Relaxed structures from a DFT study of C on O's site next to F on O's site in Ga2O3 (C2/m)

They can include metastable forms and reference structures, such as a clean host or a free molecule. Learned potentials proposed many of the starting structures, and made any amorphous part.

A periodic cell (CFGa68O100, charge +1), relaxed in HSE06:
170
Lattice="-3.3664 -4.563 -11.2802 -1.3865 -12.168 5.6401 -10.8923 6.084 -5.6401" pbc="T T T"
Ga -13.57 1.507 -15.255
O -13.106 -4.575 -13.492
O -13.129 -1.544 -13.5
O -13.128 1.516 -13.481
Ga -10.201 -3.059 -12.95
Ga -10.156 0.015 -12.865
O -9.209 -4.578 -12.654
O -9.174 -1.562 -12.678
Ga -13.465 -0.023 -12.357
Ga -13.433 -6.094 -12.326
Ga -13.447 -3.056 -12.335
Ga -7.322 -1.655 -12.194
O -11.55 -3.048 -11.659
O -11.551 -6.091 -11.641
O -5.406 -4.58 -11.638
O -11.62 -0.038 -11.645
O -13.592 -7.619 -10.906
O -7.459 -6.1 -10.916
O -13.601 -4.566 -10.925
O -7.459 -3.104 -10.874
O -13.619 -1.536 -10.919
O -9.575 1.519 -10.513
Ga -11.723 -1.521 -10.26
Ga -11.822 1.522 -10.319
Ga -11.738 -10.636 -10.175
Ga -11.709 -7.609 -10.198
Ga -5.57 -6.098 -10.23
Ga -11.716 -4.565 -10.244
Ga -5.547 -3.072 -10.212
O -9.791 -1.533 -9.956
O -9.788 -7.603 -9.901
O -3.659 -6.096 -9.918
O -9.807 -4.573 -9.911
O -9.803 -10.64 -9.761
Ga -8.749 -0.061 -9.686
Ga -8.783 -9.106 -9.599
Ga -8.805 -6.081 -9.619
Ga -8.831 -3.062 -9.603
O -5.905 -7.621 -9.081
O -12.06 -6.073 -9.074
O -5.896 -4.582 -9.066
O -12.043 -3.029 -9.087
O -5.87 -1.541 -9.072
O -11.937 0.043 -9.105
O -11.936 2.999 -9.098
O -12.007 -12.167 -9.019
O -12.015 -9.121 -9.01
F -8.307 -12.228 -7.967
O -8.404 0.039 -7.908
O -8.312 -9.072 -7.828
O -8.325 -6.038 -7.848
O -8.351 -3.018 -7.842
Ga -5.452 -10.663 -7.314
Ga -5.456 -7.615 -7.302
Ga -11.596 -6.059 -7.3
Ga -5.459 -4.569 -7.287
Ga -11.592 -3.028 -7.31
Ga -5.447 -1.518 -7.292
Ga -11.576 0.013 -7.306
Ga -11.584 3.042 -7.297
Ga -11.55 -9.124 -7.216
O -4.461 -12.179 -7.015
O -4.477 -9.143 -7.012
O -10.584 -7.548 -7.007
O -4.474 -6.093 -7.008
O -10.602 -4.54 -7.012
O -4.477 -3.044 -6.999
O -10.6 -1.511 -7.021
O -10.583 1.529 -7.04
O -10.598 4.562 -7.012
Ga -8.672 -7.526 -6.682
Ga -8.691 -4.532 -6.675
Ga -2.575 -3.029 -6.709
Ga -8.694 -1.501 -6.695
Ga -8.685 1.526 -6.684
Ga -8.686 -10.467 -6.562
C -10.628 -10.644 -6.412
O -6.788 -13.726 -6.033
O -6.838 -10.68 -6.045
O -13.012 -9.087 -5.993
O -6.776 -7.571 -5.99
O -12.946 -6.071 -6.005
O -6.799 -4.541 -5.989
O -6.812 -1.491 -6.019
O -6.807 1.531 -6.021
O -8.761 -12.326 -5.261
O -8.845 -6.048 -5.264
O -2.767 -4.56 -5.279
O -8.852 -3.028 -5.272
O -2.732 -1.502 -5.264
O -8.854 0.008 -5.302
O -8.85 3.051 -5.282
O -8.754 -8.989 -5.199
Ga -6.926 -12.193 -4.594
Ga -13.116 -7.602 -4.606
Ga -6.96 -6.06 -4.583
Ga -6.977 -3.032 -4.582
Ga -6.958 0.006 -4.604
Ga -6.977 3.05 -4.567
Ga -6.919 -9.08 -4.541
O -5.032 -15.218 -4.277
O -5.032 -12.168 -4.292
O -5.035 -9.131 -4.271
O -11.185 -7.593 -4.293
O -5.057 -6.079 -4.25
O -11.189 -4.558 -4.265
O -5.07 -3.023 -4.265
O -11.176 -1.526 -4.274
O -5.052 0.014 -4.26
O -11.184 1.503 -4.293
Ga -4.052 -13.693 -3.984
Ga -4.042 -10.653 -3.986
Ga -10.159 -9.067 -4.014
Ga -4.061 -7.598 -3.991
Ga -10.198 -6.07 -3.972
Ga -4.099 -4.547 -3.978
Ga -10.192 -3.045 -3.972
Ga -4.074 -1.511 -3.979
Ga -10.187 -0.008 -3.986
Ga -10.209 3.027 -3.993
O -7.282 -10.646 -3.45
O -7.272 -7.57 -3.4
O -7.294 -4.553 -3.41
O -7.309 -1.507 -3.437
O -7.31 1.519 -3.443
O -3.624 -13.676 -2.207
O -3.599 -10.648 -2.21
O -9.783 -9.146 -2.243
O -3.59 -7.597 -2.22
O -9.729 -6.095 -2.196
O -3.594 -4.56 -2.215
O -9.729 -3.054 -2.198
O -3.581 -1.542 -2.212
O -3.587 1.503 -2.183
Ga -6.836 -10.639 -1.664
Ga -6.846 -1.527 -1.66
Ga -6.836 -7.591 -1.634
Ga -6.842 -4.562 -1.633
O -5.855 -12.158 -1.368
O -5.846 -9.117 -1.361
O -11.972 -4.579 -1.373
O -5.849 -3.043 -1.366
O -5.85 -6.078 -1.294
Ga -3.922 -9.13 -1.071
Ga -3.918 -6.076 -1.068
Ga -3.944 -12.163 -1.04
Ga -10.078 -7.603 -1.037
Ga -10.063 -4.569 -1.031
Ga -3.937 -3.051 -1.043
Ga -3.928 -0.045 -1.045
O -2.045 -9.117 -0.373
O -2.038 -6.085 -0.381
O -2.042 -3.055 -0.373
O -8.18 -7.611 -0.336
O -8.177 -4.58 -0.325
O -4.085 -7.604 0.335
O -4.099 -10.636 0.368
O -10.229 -6.094 0.387
O -4.096 -4.573 0.366
Ga -2.21 -10.652 1.043
Ga -2.186 -7.616 1.036
Ga -2.205 -4.575 1.041
O -6.434 -9.141 1.385
Ga -5.49 -7.612 1.49
Ga -5.425 -10.654 1.679
O -2.544 -12.176 2.207
O -2.549 -9.126 2.199
O -2.559 -6.105 2.193
Ga -2.085 -12.173 3.983
Ga -2.066 -9.147 3.969

A periodic cell (CFGa68O100, charge -1), relaxed in HSE06:
170
Lattice="-3.3664 -4.563 -11.2802 -1.3865 -12.168 5.6401 -10.8923 6.084 -5.6401" pbc="T T T"
Ga -13.561 1.513 -15.234
O -13.102 -4.559 -13.484
O -13.119 -1.524 -13.483
O -13.139 1.496 -13.466
Ga -10.21 -3.036 -12.934
Ga -10.207 0.001 -12.936
O -9.231 -4.56 -12.643
O -9.218 -1.518 -12.642
Ga -13.441 -6.078 -12.315
Ga -13.443 -3.046 -12.324
Ga -13.463 -0.016 -12.308
O -11.552 -6.074 -11.636
O -5.441 -4.573 -11.585
O -11.555 -3.039 -11.644
O -11.549 -0.026 -11.64
O -13.603 -7.602 -10.915
O -7.477 -6.092 -10.91
O -13.609 -4.563 -10.923
O -7.465 -3.04 -10.906
O -13.616 -1.531 -10.912
Ga -11.719 -10.64 -10.227
Ga -11.715 -7.591 -10.204
Ga -5.599 -6.095 -10.212
Ga -11.711 -4.574 -10.213
Ga -5.599 -3.047 -10.201
Ga -11.709 -1.525 -10.24
Ga -11.703 1.503 -10.245
O -9.792 -7.613 -9.919
O -3.671 -6.083 -9.916
O -9.789 -4.558 -9.918
O -9.791 -1.525 -9.905
O -9.777 1.507 -9.907
Ga -8.803 -9.127 -9.622
Ga -8.825 -6.086 -9.61
Ga -8.807 -3.044 -9.61
Ga -8.795 -0.011 -9.619
O -12.081 -12.153 -9.063
O -12.052 -9.128 -9.075
O -5.908 -7.624 -9.082
O -12.004 -6.081 -9.063
O -5.942 -4.579 -9.059
O -12.04 -3.036 -9.085
O -5.886 -1.515 -9.067
O -12.038 -0.004 -9.075
O -12.002 3.059 -9.118
O -8.333 -12.178 -7.854
O -8.319 -9.141 -7.855
O -8.316 -6.088 -7.853
O -8.315 -3.035 -7.846
O -8.331 0.002 -7.846
Ga -5.451 -10.661 -7.314
Ga -11.561 -9.129 -7.31
Ga -5.467 -7.628 -7.3
Ga -5.49 -4.59 -7.289
Ga -11.556 -3.037 -7.319
Ga -5.415 -1.513 -7.285
Ga -11.573 0.006 -7.302
Ga -11.595 3.047 -7.338
Ga -11.643 -6.085 -7.214
O -4.463 -12.182 -7.034
O -10.582 -10.662 -7.022
O -4.465 -9.14 -7.023
O -10.557 -7.625 -7.046
O -4.489 -6.105 -7.01
O -10.558 -4.545 -7.049
O -4.508 -3.079 -7.016
O -10.574 -1.508 -7.025
O -10.593 1.535 -7.022
O -10.582 4.548 -6.991
Ga -8.685 -13.692 -6.687
Ga -8.674 -10.656 -6.695
Ga -8.686 -7.61 -6.698
Ga -8.69 -4.567 -6.695
Ga -2.598 -3.063 -6.67
Ga -8.664 -1.518 -6.689
Ga -8.674 1.516 -6.678
O -6.79 -13.705 -6.025
O -6.79 -10.664 -6.014
O -12.925 -9.238 -6.047
O -6.81 -7.615 -6.009
O -6.821 -4.574 -5.99
O -6.779 -1.506 -6.001
O -6.779 1.517 -5.994
C -12.999 -6.087 -5.88
O -8.837 -12.184 -5.277
O -8.837 -9.157 -5.276
O -8.86 -6.09 -5.285
O -2.725 -4.622 -5.264
O -8.838 -3.015 -5.278
O -8.841 0.015 -5.279
O -8.847 3.044 -5.265
O -2.799 -1.723 -5.243
Ga -13.051 -7.677 -4.78
Ga -6.95 -12.173 -4.603
Ga -6.97 -9.129 -4.593
Ga -6.988 -6.081 -4.592
Ga -6.981 -3.042 -4.584
Ga -6.945 0.007 -4.594
Ga -6.975 3.052 -4.577
O -5.066 -15.244 -4.31
O -5.043 -12.174 -4.303
O -5.066 -9.11 -4.311
O -5.075 -6.084 -4.27
O -11.163 -1.507 -4.274
O -11.177 1.525 -4.279
O -11.142 -7.638 -4.181
O -11.141 -4.531 -4.19
O -5.1 -3.07 -4.235
O -5.043 0.003 -4.248
Ga -4.083 -13.714 -4.012
Ga -4.083 -10.634 -4.009
Ga -10.161 -9.148 -3.957
Ga -4.078 -7.6 -3.984
Ga -10.204 -6.084 -3.98
Ga -4.074 -4.569 -3.984
Ga -10.164 -3.02 -3.96
Ga -4.089 -1.55 -3.974
Ga -10.182 0.01 -3.98
Ga -10.202 3.048 -3.98
O -7.276 -10.658 -3.431
O -7.327 -7.602 -3.442
O -7.343 -4.564 -3.427
O -7.309 -1.509 -3.433
O -7.307 1.524 -3.427
O -3.672 -13.764 -2.247
O -3.662 -10.577 -2.249
O -9.698 -9.141 -2.18
O -3.635 -7.582 -2.212
O -9.728 -6.082 -2.191
O -3.606 -4.555 -2.21
O -9.7 -3.019 -2.186
O -3.631 -1.523 -2.194
O -3.626 1.519 -2.194
Ga -6.87 -7.581 -1.668
Ga -6.856 -4.55 -1.662
Ga -6.853 -1.515 -1.657
Ga -6.81 -10.653 -1.65
O -5.804 -12.166 -1.357
O -5.893 -9.091 -1.383
O -5.87 -6.068 -1.376
O -11.966 -4.547 -1.367
O -5.865 -3.036 -1.37
Ga -3.846 -12.169 -1.105
Ga -3.983 -9.104 -1.044
Ga -10.053 -7.606 -1.047
Ga -3.948 -6.073 -1.05
Ga -10.046 -4.55 -1.048
Ga -3.947 -3.039 -1.044
Ga -3.955 -0.003 -1.049
O -2.03 -9.015 -0.418
O -2.034 -6.058 -0.377
O -8.185 -4.559 -0.352
O -2.04 -3.033 -0.383
O -8.193 -7.586 -0.35
O -4.184 -10.443 0.39
O -4.104 -7.546 0.36
O -10.252 -6.079 0.374
O -4.097 -4.553 0.356
Ga -2.158 -10.574 0.851
Ga -2.193 -7.591 1.021
Ga -2.196 -4.565 1.023
O -6.479 -9.091 1.409
O -6.437 -6.077 1.377
Ga -5.47 -10.615 1.664
Ga -5.444 -7.597 1.652
O -2.497 -9.145 2.152
O -2.531 -6.084 2.19
F -2.721 -12.175 2.527
Ga -2.095 -9.134 3.934
Ga -2.02 -12.166 4.217

A periodic cell (CFGa68O100, charge +1), relaxed in DD-r2SCAN (26.5% exact exchange):
170
Lattice="-3.3153 -4.5262 -11.2031 -1.3831 -12.0698 5.6015 -10.7797 6.0349 -5.6015" pbc="T T T"
Ga -13.409 1.494 -15.152
O -12.948 -4.539 -13.4
O -12.973 -1.532 -13.408
O -12.971 1.502 -13.391
Ga -10.087 -3.037 -12.864
Ga -10.051 0.007 -12.785
O -9.096 -4.543 -12.571
O -9.064 -1.551 -12.597
Ga -13.295 -3.033 -12.25
Ga -13.314 -0.023 -12.271
Ga -13.281 -6.047 -12.242
Ga -7.229 -1.637 -12.117
O -11.416 -6.045 -11.558
O -5.332 -4.544 -11.556
O -11.417 -3.026 -11.576
O -11.487 -0.043 -11.564
O -13.454 -4.531 -10.855
O -13.445 -7.559 -10.837
O -7.372 -6.052 -10.846
O -7.371 -3.078 -10.807
O -13.473 -1.526 -10.847
O -9.48 1.505 -10.432
Ga -11.677 1.508 -10.252
Ga -5.5 -6.051 -10.161
Ga -11.587 -4.53 -10.174
Ga -11.594 -1.512 -10.19
Ga -11.61 -10.553 -10.11
Ga -11.58 -7.548 -10.133
Ga -5.479 -3.048 -10.145
O -9.682 -1.521 -9.888
O -9.679 -7.545 -9.831
O -3.609 -6.049 -9.849
O -9.697 -4.538 -9.841
O -9.696 -10.556 -9.688
Ga -8.699 -6.034 -9.553
Ga -8.65 -0.057 -9.621
Ga -8.678 -9.035 -9.532
Ga -8.724 -3.038 -9.539
O -11.891 -12.073 -8.964
O -11.898 -9.048 -8.955
O -5.842 -7.561 -9.018
O -11.938 -6.026 -9.013
O -5.832 -4.546 -9.005
O -11.92 -3.007 -9.024
O -5.806 -1.53 -9.01
O -11.813 0.041 -9.043
O -11.812 2.973 -9.037
F -8.211 -12.129 -7.902
O -8.304 0.037 -7.856
O -8.212 -9.006 -7.773
O -8.224 -5.994 -7.795
O -8.249 -2.996 -7.79
Ga -5.388 -10.578 -7.263
Ga -5.396 -7.555 -7.253
Ga -11.479 -6.012 -7.251
Ga -11.474 -3.006 -7.259
Ga -11.459 0.01 -7.256
Ga -11.44 -9.047 -7.175
Ga -5.399 -4.534 -7.239
Ga -5.386 -1.507 -7.244
Ga -11.467 3.016 -7.249
O -4.401 -12.083 -6.97
O -4.418 -9.07 -6.967
O -10.469 -7.49 -6.965
O -4.418 -6.045 -6.963
O -10.486 -4.506 -6.967
O -4.42 -3.022 -6.955
O -10.485 -1.501 -6.975
O -10.47 1.515 -6.993
O -10.484 4.524 -6.967
Ga -2.536 -3.007 -6.662
Ga -8.598 -1.491 -6.651
Ga -8.577 -7.472 -6.635
Ga -8.595 -4.499 -6.63
Ga -8.59 1.512 -6.638
Ga -8.588 -10.394 -6.516
C -10.52 -10.561 -6.39
O -6.711 -13.614 -5.99
O -6.755 -10.596 -5.999
O -12.875 -9.011 -5.952
O -12.81 -6.023 -5.961
O -6.733 -1.481 -5.976
O -6.728 1.518 -5.977
O -6.698 -7.513 -5.946
O -6.721 -4.507 -5.946
O -8.762 0.006 -5.27
O -8.76 3.024 -5.252
O -8.671 -12.219 -5.231
O -8.665 -8.922 -5.168
O -8.754 -6.002 -5.232
O -2.726 -4.526 -5.247
O -8.76 -3.005 -5.241
O -2.699 -1.492 -5.232
Ga -6.852 -12.095 -4.562
Ga -12.984 -7.541 -4.575
Ga -6.886 -6.013 -4.553
Ga -6.902 -3.009 -4.553
Ga -6.886 0.004 -4.574
Ga -6.847 -9.009 -4.512
Ga -6.904 3.021 -4.54
O -4.976 -12.072 -4.26
O -11.074 -7.532 -4.263
O -11.073 1.488 -4.26
O -4.978 -15.097 -4.247
O -4.98 -9.06 -4.238
O -5.001 -6.031 -4.219
O -11.078 -4.522 -4.233
O -5.014 -3.002 -4.234
O -11.065 -1.515 -4.241
O -4.998 0.012 -4.229
Ga -4 -13.585 -3.958
Ga -3.989 -10.569 -3.958
Ga -10.058 -9 -3.988
Ga -4.01 -7.539 -3.962
Ga -4.042 -4.512 -3.952
Ga -4.023 -1.501 -3.952
Ga -10.076 -0.01 -3.959
Ga -10.099 3.001 -3.965
Ga -10.089 -6.023 -3.946
Ga -10.082 -3.022 -3.945
O -7.213 -10.562 -3.426
O -7.202 -7.511 -3.378
O -7.226 -4.518 -3.389
O -7.24 -1.498 -3.415
O -7.243 1.504 -3.421
O -3.578 -13.567 -2.193
O -3.551 -10.563 -2.195
O -9.68 -9.074 -2.23
O -3.544 -7.537 -2.204
O -9.624 -6.048 -2.184
O -3.546 -4.524 -2.201
O -9.622 -3.032 -2.184
O -3.533 -1.53 -2.198
O -3.54 1.491 -2.17
Ga -6.771 -10.554 -1.654
Ga -6.78 -1.516 -1.651
Ga -6.771 -7.531 -1.624
Ga -6.777 -4.527 -1.625
O -5.793 -12.061 -1.362
O -5.785 -9.044 -1.354
O -11.853 -4.544 -1.368
O -5.787 -3.02 -1.361
O -5.788 -6.031 -1.289
Ga -3.88 -9.058 -1.062
Ga -3.877 -6.028 -1.059
Ga -3.902 -12.067 -1.033
Ga -9.978 -7.544 -1.032
Ga -9.962 -4.535 -1.025
Ga -3.894 -3.027 -1.036
Ga -3.886 -0.044 -1.038
O -2.021 -9.046 -0.366
O -2.014 -6.039 -0.373
O -2.019 -3.032 -0.366
O -8.098 -7.552 -0.332
O -8.094 -4.546 -0.321
O -4.048 -7.544 0.333
O -4.063 -10.551 0.361
O -10.135 -6.047 0.377
O -4.06 -4.538 0.361
Ga -2.191 -10.566 1.036
Ga -2.169 -7.555 1.029
Ga -2.187 -4.54 1.034
O -6.377 -9.069 1.38
Ga -5.435 -7.553 1.488
Ga -5.371 -10.571 1.667
O -2.531 -12.077 2.192
O -2.538 -9.053 2.186
O -2.548 -6.057 2.181
Ga -2.055 -9.075 3.942
Ga -2.076 -12.075 3.954

A periodic cell (CFGa68O100, charge -1), relaxed in DD-r2SCAN (26.5% exact exchange):
170
Lattice="-3.3153 -4.5262 -11.2031 -1.3831 -12.0698 5.6015 -10.7797 6.0349 -5.6015" pbc="T T T"
Ga -13.397 1.501 -15.131
O -12.943 -4.522 -13.392
O -12.961 -1.512 -13.392
O -12.979 1.482 -13.376
Ga -10.092 -3.011 -12.846
Ga -10.09 0.002 -12.849
O -9.115 -4.522 -12.56
O -9.104 -1.505 -12.558
Ga -13.287 -6.029 -12.23
Ga -13.289 -3.022 -12.239
Ga -13.308 -0.016 -12.224
O -11.416 -6.025 -11.553
O -11.42 -3.015 -11.56
O -11.414 -0.027 -11.558
O -5.363 -4.536 -11.507
O -13.46 -4.526 -10.851
O -13.454 -7.541 -10.845
O -7.386 -6.043 -10.838
O -7.374 -3.014 -10.835
O -13.467 -1.519 -10.841
Ga -11.589 -10.555 -10.158
Ga -11.579 -1.513 -10.17
Ga -11.574 1.491 -10.175
Ga -11.585 -7.531 -10.136
Ga -5.526 -6.046 -10.144
Ga -11.581 -4.537 -10.143
Ga -5.526 -3.022 -10.132
O -9.681 -7.552 -9.849
O -3.617 -6.033 -9.847
O -9.678 -4.522 -9.849
O -9.68 -1.514 -9.835
O -9.667 1.494 -9.837
Ga -8.694 -9.054 -9.555
Ga -8.688 -0.012 -9.553
Ga -8.717 -6.038 -9.544
Ga -8.699 -3.021 -9.543
O -11.879 3.034 -9.054
O -11.956 -12.056 -9.001
O -11.929 -9.055 -9.013
O -5.84 -7.562 -9.019
O -11.879 -6.032 -9.001
O -5.873 -4.541 -8.999
O -11.917 -3.012 -9.022
O -5.817 -1.502 -9.003
O -11.913 -0.005 -9.012
O -8.228 -12.079 -7.8
O -8.213 -9.067 -7.801
O -8.21 -6.039 -7.8
O -8.209 -3.011 -7.793
O -8.228 0.002 -7.793
Ga -5.388 -10.575 -7.263
Ga -11.442 -9.054 -7.261
Ga -5.404 -7.566 -7.25
Ga -11.437 -3.014 -7.268
Ga -11.452 0.004 -7.252
Ga -11.475 3.021 -7.287
Ga -11.516 -6.036 -7.168
Ga -5.426 -4.554 -7.241
Ga -5.35 -1.502 -7.233
O -4.403 -12.083 -6.987
O -10.464 -10.575 -6.978
O -4.405 -9.066 -6.977
O -10.437 -7.565 -7.005
O -4.428 -6.057 -6.965
O -10.437 -4.507 -7.008
O -4.446 -3.057 -6.97
O -10.456 -1.497 -6.98
O -10.475 1.521 -6.977
O -10.466 4.511 -6.948
Ga -8.585 -7.549 -6.652
Ga -8.587 -13.581 -6.64
Ga -8.576 -10.569 -6.648
Ga -8.589 -4.53 -6.649
Ga -2.554 -3.04 -6.624
Ga -8.565 -1.506 -6.643
Ga -8.575 1.503 -6.632
O -6.709 -13.594 -5.978
O -6.71 -10.577 -5.967
O -12.788 -9.165 -6.001
O -6.729 -7.553 -5.963
O -6.698 -1.494 -5.956
O -6.739 -4.538 -5.945
O -6.698 1.506 -5.948
C -12.856 -6.038 -5.84
O -8.768 -6.041 -5.252
O -8.744 -12.085 -5.244
O -8.744 -9.083 -5.244
O -2.689 -4.585 -5.232
O -8.745 -2.992 -5.246
O -2.761 -1.71 -5.209
O -8.747 0.014 -5.247
O -8.754 3.019 -5.234
Ga -12.918 -7.613 -4.743
Ga -6.875 -12.074 -4.57
Ga -6.895 -9.055 -4.561
Ga -6.912 -6.032 -4.561
Ga -6.904 -3.017 -4.554
Ga -6.871 0.007 -4.563
Ga -6.9 3.027 -4.548
O -5.008 -15.122 -4.28
O -4.986 -12.075 -4.272
O -5.009 -9.036 -4.279
O -5.018 -6.034 -4.238
O -11.029 -4.491 -4.154
O -5.042 -3.044 -4.202
O -11.049 -1.494 -4.242
O -4.988 0.003 -4.215
O -11.063 1.513 -4.247
O -11.03 -7.579 -4.145
Ga -4.03 -13.603 -3.986
Ga -4.03 -10.548 -3.982
Ga -4.024 -7.537 -3.956
Ga -10.098 -6.035 -3.955
Ga -4.02 -4.531 -3.956
Ga -10.07 0.011 -3.953
Ga -10.09 3.024 -3.953
Ga -10.05 -9.076 -3.929
Ga -10.052 -2.993 -3.932
Ga -4.036 -1.537 -3.945
O -7.204 -10.571 -3.405
O -7.255 -7.54 -3.418
O -7.271 -4.527 -3.404
O -7.239 -1.496 -3.409
O -7.237 1.512 -3.403
O -3.628 -13.655 -2.233
O -3.618 -10.49 -2.234
O -9.59 -9.068 -2.166
O -3.584 -7.519 -2.197
O -9.622 -6.033 -2.179
O -3.556 -4.517 -2.195
O -9.592 -2.994 -2.171
O -3.578 -1.51 -2.179
O -3.574 1.507 -2.179
Ga -6.803 -7.518 -1.657
Ga -6.788 -4.512 -1.651
Ga -6.741 -10.566 -1.636
Ga -6.786 -1.502 -1.646
O -5.828 -9.016 -1.374
O -5.805 -6.018 -1.369
O -11.845 -4.509 -1.362
O -5.801 -3.01 -1.364
O -5.74 -12.067 -1.347
Ga -3.803 -12.07 -1.098
Ga -3.935 -9.028 -1.036
Ga -9.951 -7.545 -1.041
Ga -3.902 -6.022 -1.042
Ga -9.945 -4.514 -1.042
Ga -3.902 -3.014 -1.036
Ga -3.909 -0.003 -1.041
O -2.005 -8.941 -0.41
O -2.008 -6.009 -0.371
O -2.013 -3.009 -0.376
O -8.108 -7.525 -0.344
O -8.101 -4.522 -0.347
O -4.143 -10.359 0.386
O -4.064 -7.485 0.354
O -10.155 -6.031 0.365
O -4.057 -4.516 0.35
Ga -2.138 -10.491 0.85
Ga -2.172 -7.53 1.015
Ga -2.175 -4.528 1.017
O -6.418 -9.019 1.404
O -6.377 -6.029 1.371
Ga -5.386 -7.537 1.642
Ga -5.414 -10.53 1.655
O -2.483 -9.071 2.14
O -2.515 -6.035 2.177
F -2.701 -12.075 2.501
Ga -2.084 -9.059 3.908
Ga -2.007 -12.068 4.181

A periodic cell (CFGa68O100, charge +1), relaxed in r2SCAN:
170
Lattice="-3.3555 -4.5596 -11.2827 -1.3864 -12.1589 5.6413 -10.8701 6.0794 -5.6413" pbc="T T T"
Ga -13.533 1.505 -15.256
O -13.057 -4.573 -13.495
O -13.082 -1.544 -13.503
O -13.08 1.514 -13.485
Ga -10.181 -3.06 -12.957
Ga -10.141 0.009 -12.878
O -9.182 -4.577 -12.662
O -9.15 -1.562 -12.69
Ga -13.433 -0.023 -12.359
Ga -13.401 -6.091 -12.33
Ga -13.415 -3.055 -12.339
Ga -7.301 -1.649 -12.206
O -11.519 -3.048 -11.656
O -11.519 -6.09 -11.638
O -5.387 -4.578 -11.636
O -11.589 -0.044 -11.646
O -13.564 -7.614 -10.917
O -7.443 -6.097 -10.925
O -13.573 -4.565 -10.935
O -7.442 -3.101 -10.885
O -13.592 -1.537 -10.927
O -9.57 1.516 -10.507
Ga -11.697 -1.523 -10.262
Ga -11.781 1.519 -10.322
Ga -11.715 -10.631 -10.179
Ga -11.682 -7.604 -10.203
Ga -5.556 -6.095 -10.232
Ga -11.689 -4.563 -10.246
Ga -5.535 -3.07 -10.215
O -9.769 -1.533 -9.956
O -9.766 -7.601 -9.898
O -3.65 -6.093 -9.917
O -9.784 -4.572 -9.909
O -9.786 -10.634 -9.741
Ga -8.727 -0.059 -9.685
Ga -8.756 -9.102 -9.595
Ga -8.778 -6.079 -9.618
Ga -8.804 -3.061 -9.604
O -5.907 -7.617 -9.083
O -12.051 -6.07 -9.077
O -5.898 -4.579 -9.069
O -12.032 -3.03 -9.089
O -5.873 -1.54 -9.075
O -11.927 0.04 -9.108
O -11.926 2.997 -9.102
O -12.006 -12.163 -9.027
O -12.012 -9.114 -9.018
F -8.273 -12.221 -7.959
O -8.367 0.037 -7.909
O -8.272 -9.071 -7.827
O -8.288 -6.038 -7.849
O -8.313 -3.019 -7.845
Ga -5.441 -10.656 -7.318
Ga -5.447 -7.611 -7.307
Ga -11.576 -6.056 -7.305
Ga -5.45 -4.567 -7.292
Ga -11.572 -3.028 -7.314
Ga -5.437 -1.518 -7.298
Ga -11.557 0.01 -7.31
Ga -11.566 3.039 -7.302
Ga -11.533 -9.115 -7.227
O -10.558 1.526 -7.054
O -4.445 -12.172 -7.022
O -4.461 -9.137 -7.019
O -10.558 -7.544 -7.017
O -4.461 -6.09 -7.014
O -10.575 -4.539 -7.019
O -4.463 -3.044 -7.006
O -10.575 -1.512 -7.028
O -10.574 4.557 -7.02
Ga -8.651 -7.528 -6.684
Ga -8.67 -4.532 -6.678
Ga -2.564 -3.029 -6.711
Ga -8.673 -1.503 -6.698
Ga -8.665 1.523 -6.686
Ga -8.666 -10.474 -6.565
C -10.608 -10.638 -6.448
O -6.77 -13.713 -6.03
O -6.815 -10.673 -6.039
O -12.981 -9.077 -5.994
O -6.756 -7.568 -5.984
O -12.916 -6.068 -6.001
O -6.78 -4.54 -5.985
O -6.792 -1.493 -6.015
O -6.787 1.529 -6.016
O -8.746 -12.306 -5.272
O -8.828 -6.047 -5.271
O -2.755 -4.559 -5.288
O -8.835 -3.027 -5.28
O -2.728 -1.502 -5.272
O -8.837 0.006 -5.31
O -8.836 3.046 -5.291
O -8.74 -8.988 -5.207
Ga -6.911 -12.184 -4.595
Ga -13.091 -7.597 -4.607
Ga -6.945 -6.058 -4.584
Ga -6.96 -3.031 -4.584
Ga -6.944 0.004 -4.605
Ga -6.963 3.044 -4.571
Ga -6.905 -9.077 -4.545
O -5.022 -15.207 -4.275
O -5.02 -12.16 -4.289
O -5.024 -9.127 -4.267
O -11.165 -7.588 -4.291
O -11.168 -4.556 -4.262
O -5.057 -3.024 -4.261
O -11.155 -1.527 -4.27
O -5.042 0.013 -4.256
O -11.163 1.499 -4.292
O -5.045 -6.075 -4.244
Ga -4.036 -13.685 -3.983
Ga -4.025 -10.647 -3.984
Ga -10.138 -9.065 -4.012
Ga -4.047 -7.594 -3.989
Ga -10.172 -6.068 -3.972
Ga -4.077 -4.545 -3.978
Ga -10.164 -3.045 -3.971
Ga -4.059 -1.511 -3.977
Ga -10.16 -0.01 -3.985
Ga -10.183 3.023 -3.991
O -7.283 -10.64 -3.451
O -7.271 -7.567 -3.402
O -7.295 -4.552 -3.413
O -7.309 -1.508 -3.439
O -7.313 1.515 -3.445
O -3.599 -13.667 -2.208
O -3.572 -10.641 -2.211
O -9.745 -9.14 -2.243
O -3.565 -7.593 -2.22
O -9.692 -6.092 -2.198
O -3.567 -4.558 -2.216
O -9.691 -3.054 -2.199
O -3.554 -1.542 -2.213
O -3.56 1.502 -2.185
Ga -6.827 -10.632 -1.668
Ga -6.835 -1.528 -1.665
Ga -6.826 -7.587 -1.638
Ga -6.832 -4.561 -1.638
O -5.84 -12.15 -1.374
O -5.832 -9.111 -1.365
O -11.947 -4.577 -1.38
O -5.834 -3.042 -1.372
O -5.836 -6.075 -1.294
Ga -3.912 -9.125 -1.071
Ga -3.908 -6.073 -1.069
Ga -3.934 -12.156 -1.042
Ga -10.057 -7.599 -1.039
Ga -10.041 -4.568 -1.033
Ga -3.927 -3.05 -1.044
Ga -3.917 -0.045 -1.046
O -2.036 -9.112 -0.366
O -2.03 -6.083 -0.373
O -2.034 -3.055 -0.366
O -8.161 -7.607 -0.331
O -8.157 -4.579 -0.32
O -4.079 -7.599 0.332
O -4.094 -10.629 0.36
O -10.215 -6.091 0.378
O -4.091 -4.572 0.361
Ga -2.206 -10.644 1.043
Ga -2.183 -7.611 1.038
Ga -2.202 -4.574 1.043
O -6.425 -9.136 1.394
Ga -5.477 -7.607 1.497
Ga -5.409 -10.648 1.681
O -2.557 -12.166 2.206
O -2.563 -9.12 2.2
O -2.574 -6.102 2.196
Ga -2.087 -12.165 3.98
Ga -2.066 -9.142 3.967
